Relaxed surfaces of TlGdW2O8 (I-4)

Miller indices refer to the conventional cell with roughly a = 5.4 Å, c = 11.8 Å. A slab's termination, or an adsorbate's site, needn't be the most stable one. Unless it was free, the lattice is the bulk crystal's, which may come from another functional.

A (112) slab (4 Gd, 32 O, 4 Tl and 8 W atoms, net moment 28 μB), relaxed in r2SCAN with the first 21 atoms held:
48
Lattice="7.0508 0 0 0 7.6938 0 0 0 28.5445" pbc="T T F"
O 6.581 3.376 12.104
O 3.816 2.473 12.505
Tl 4.952 0 12.683
Gd 1.426 1.923 12.683
W 4.952 3.847 12.683
W 1.426 5.77 12.683
O 2.298 7.3 12.981
O 2.052 4.241 13.359
O 6.894 5.995 13.477
O 6.464 1.698 14.138
O 5.081 4.318 14.407
O 2.231 1.374 14.94
O 4.482 7.223 15.327
O 1.717 6.32 15.729
W 2.853 0 15.907
W 6.378 1.923 15.907
Tl 2.853 3.847 15.907
Gd 6.378 5.77 15.907
O 0.199 3.453 16.205
O 7.004 0.394 16.583
O 4.795 2.149 16.701
O 2.436 2.116 7.799
O 6.653 1.117 8.583
Tl 6.98 3.652 8.731
O 1.648 6.844 8.715
W 3.171 2.217 9.349
O 4.181 3.737 9.307
O 5.847 6.242 9.406
W 0.14 7.445 9.507
Gd 3.571 6.002 9.708
O 3.899 0.621 9.811
O 1.832 2.558 10.484
O 1.453 5.516 10.918
O 0.361 0.362 11.198
O 4.279 5.223 11.746
O 4.524 5.569 17.322
O 2.929 0.462 17.626
O 0.051 5.288 18.135
O 2.248 2.997 18.811
Gd 4.276 1.989 18.916
O 6.509 2.491 18.876
W 0.653 3.852 19.107
W 4.15 5.801 19.058
O 2.411 5.733 19.228
Tl 0.621 7.567 19.471
O 4.751 7.432 19.653
O 4.686 4.307 19.846
O 0.559 4.251 20.765

A (100) slab (4 Gd, 32 O, 4 Tl and 8 W atoms, net moment 28 μB), relaxed in r2SCAN with the first 18 atoms held:
48
Lattice="5.4404 0 0 0 11.8177 0 0 0 26.1496" pbc="T T F"
O 4.025 4.86 11.076
Tl 2.72 0 11.715
Gd 0 2.954 11.715
W 2.72 5.909 11.715
W 0 8.863 11.715
O 1.416 4.86 12.354
O 4.2 9.756 12.637
O 3.359 6.958 13.019
O 0.922 7.97 12.955
O 4.802 1.049 13.13
O 1.798 2.061 13.194
O 3.961 3.848 13.513
O 1.305 10.769 13.796
W 0 0 14.435
W 2.72 2.954 14.435
Tl 0 5.909 14.435
Gd 2.72 8.863 14.435
O 4.136 10.769 15.074
O 4.715 0.496 7.841
O 3.286 3.711 7.954
O 1.861 1.168 8.301
O 1.466 10.349 8.371
Tl 5.084 5.425 8.665
W 0.277 11.614 9.032
W 2.454 2.654 9.073
Gd 2.806 9.003 9.448
O 1.04 3.596 9.739
O 4.498 10.37 9.772
O 2.104 6.891 10.333
O 0.461 0.891 10.481
O 3.534 2.307 10.452
O 4.653 7.774 10.549
O 1.408 9.719 10.967
O 1.313 3.81 15.182
O 3.507 1.865 15.6
O 2.259 6.8 15.669
O 4.627 8.216 15.697
O 0.616 0.982 15.816
O 3.663 4.461 16.378
O 1.68 9.505 16.41
Gd 5.354 3.094 16.702
W 2.443 5.706 17.117
W 0.266 8.563 17.076
Tl 3.076 11.334 17.485
O 1.254 4.44 17.779
O 0.859 7.077 17.848
O 4.875 9.62 18.196
O 3.445 6.404 18.309

A (114) slab (5 Gd, 40 O, 5 Tl and 10 W atoms, net moment 35 μB), relaxed in r2SCAN with the first 30 atoms held:
60
Lattice="7.6938 0 0 3.8469 9.701 0 0 0 29.233" pbc="T T F"
O 5.545 8.218 11.896
O 8.088 0.997 12.244
O 7.223 6.199 12.17
O 5.221 2.587 12.299
O 9.842 7.593 12.376
O 3.453 0.64 12.518
W 3.847 3.599 12.845
Tl 7.694 3.599 12.845
O 4.318 5.328 12.84
Gd 5.77 6.924 14.016
W 9.617 6.924 14.016
O 6.32 0.282 14.069
O 9.392 5.167 14.239
O 3.376 3.148 14.514
O 8.088 7.647 14.587
O 5.221 9.237 14.642
O 5.995 4.542 14.719
O 3.453 7.29 14.862
Tl 3.847 0.548 15.188
W 7.694 0.548 15.188
O 8.165 2.277 15.183
Gd 1.923 3.873 16.359
W 5.77 3.873 16.359
O 6.32 6.932 16.412
O 5.545 2.116 16.582
O 7.223 0.097 16.857
O 4.241 4.596 16.931
O 9.068 6.186 16.985
O 2.149 1.491 17.063
O 7.3 4.239 17.205
O 5.774 2.02 7.201
W 5.816 2.528 8.831
O 7.423 3.334 9.101
O 4.237 3.433 9.156
O 6.536 6.408 9.447
Gd 1.963 3.305 9.565
O 5.895 1.056 9.835
O 2.015 0.932 9.998
O 9.179 5.505 10.043
Tl 4.101 6.662 10.159
O 8.26 8.401 10.474
W 7.852 6.661 10.557
W 1.91 0.276 11.659
O 2.498 3.309 11.687
Gd 5.62 0.206 11.874
W 7.7 7.182 17.581
O 8.506 8.811 17.754
Tl 3.833 7.108 18.092
O 5.876 8.74 18.432
Gd 5.787 0.93 18.571
W 1.94 0.765 18.675
O 2.265 3.641 18.651
O 7.353 6.502 19.141
O 5.369 2.98 19.292
O 7.992 1.133 19.383
O 3.46 1.17 19.538
W 3.723 3.724 19.798
O 4.117 5.419 19.939
Tl 7.675 4.184 20.237
O 3.197 3.293 21.375

A (118) slab (8 Gd, 64 O, 8 Tl and 16 W atoms, net moment 56 μB), relaxed in r2SCAN with the first 44 atoms held:
96
Lattice="7.6938 0 0 3.8469 16.4832 0 0 0 27.7854" pbc="T T F"
W 3.847 0.645 11.596
Tl 7.694 0.645 11.596
O 7.223 3.33 11.689
O 8.088 11.213 11.66
O 3.453 10.792 11.821
O 10.167 13.6 11.827
O 5.545 5.343 12
O 4.318 2.304 12.083
O 5.221 12.722 12.165
O 2.149 4.607 12.283
Gd 1.923 7.091 12.286
W 5.77 7.091 12.286
O 4.241 7.621 13.039
W 3.847 13.537 12.975
Tl 7.694 13.537 12.975
O 7.223 16.222 13.068
O 7.3 7.201 13.2
O 6.32 10.009 13.206
O 1.698 1.752 13.379
O 9.068 9.13 13.544
O 4.318 15.196 13.462
O 5.995 1.016 13.662
W 1.923 3.5 13.665
Gd 5.77 3.5 13.665
O 8.088 4.03 14.418
Tl 3.847 9.946 14.354
W 7.694 9.946 14.354
O 3.376 12.63 14.447
O 3.453 3.61 14.579
O 2.473 6.418 14.585
O 8.165 11.605 14.841
O 9.392 14.644 14.758
O 5.221 5.539 14.923
O 5.995 13.908 15.041
Gd 5.77 16.392 15.044
W 9.617 16.392 15.044
W 3.847 6.355 15.733
Tl 7.694 6.355 15.733
O 4.241 0.439 15.797
O 7.223 9.039 15.826
O 7.3 0.019 15.958
O 6.32 2.827 15.964
O 5.545 11.053 16.137
O 4.318 8.013 16.22
O 5.762 13.639 7.064
Tl 7.243 6.804 7.675
O 2.084 7.892 8.037
O 4.806 7.335 8.118
W 5.759 13.594 8.769
O 6.441 4.649 9.14
W 3.483 7.97 9.065
O 5.84 11.875 9.26
O 4.166 14.32 9.341
O 7.343 14.286 9.334
O 1.347 3.801 9.483
O 3.907 9.692 9.548
O 9.632 11.871 9.492
Gd 9.599 14.172 9.727
Tl 3.877 4.174 9.829
W 7.701 4.481 10.356
O 2.499 0.755 10.519
O 3.306 6.839 10.504
O 9.237 8.961 10.609
W 9.602 10.684 10.846
O 8.995 16.167 10.756
O 8.097 6.177 10.866
O 5.949 8.194 10.894
Gd 5.548 10.513 10.954
O 1.444 1.929 16.198
W 5.658 12.846 16.441
Gd 9.562 12.858 16.364
W 7.794 2.783 17.026
O 3.334 5.577 17.238
O 4.08 13.206 17.219
O 6.08 15.478 17.192
O 9.542 10.661 17.293
O 7.113 12.884 17.446
Tl 3.983 2.566 17.473
Gd 5.709 9.228 17.486
O 9.127 14.598 17.649
O 8.656 4.271 17.699
O 5.99 4.444 18.058
W 7.534 15.3 18.328
O 7.395 1.807 18.397
O 6.071 7.255 18.393
O 9.486 7.816 18.483
W 2.276 9.579 18.665
Tl 3.746 15.661 18.772
O 4.138 0.421 18.851
O 4.058 9.701 18.889
Gd 1.986 5.669 19.068
W 5.905 5.69 19.259
O 6.99 14.52 19.759
O 4.241 5.583 19.997
O 9.174 10.173 20.057
O 7.463 5.568 20.152
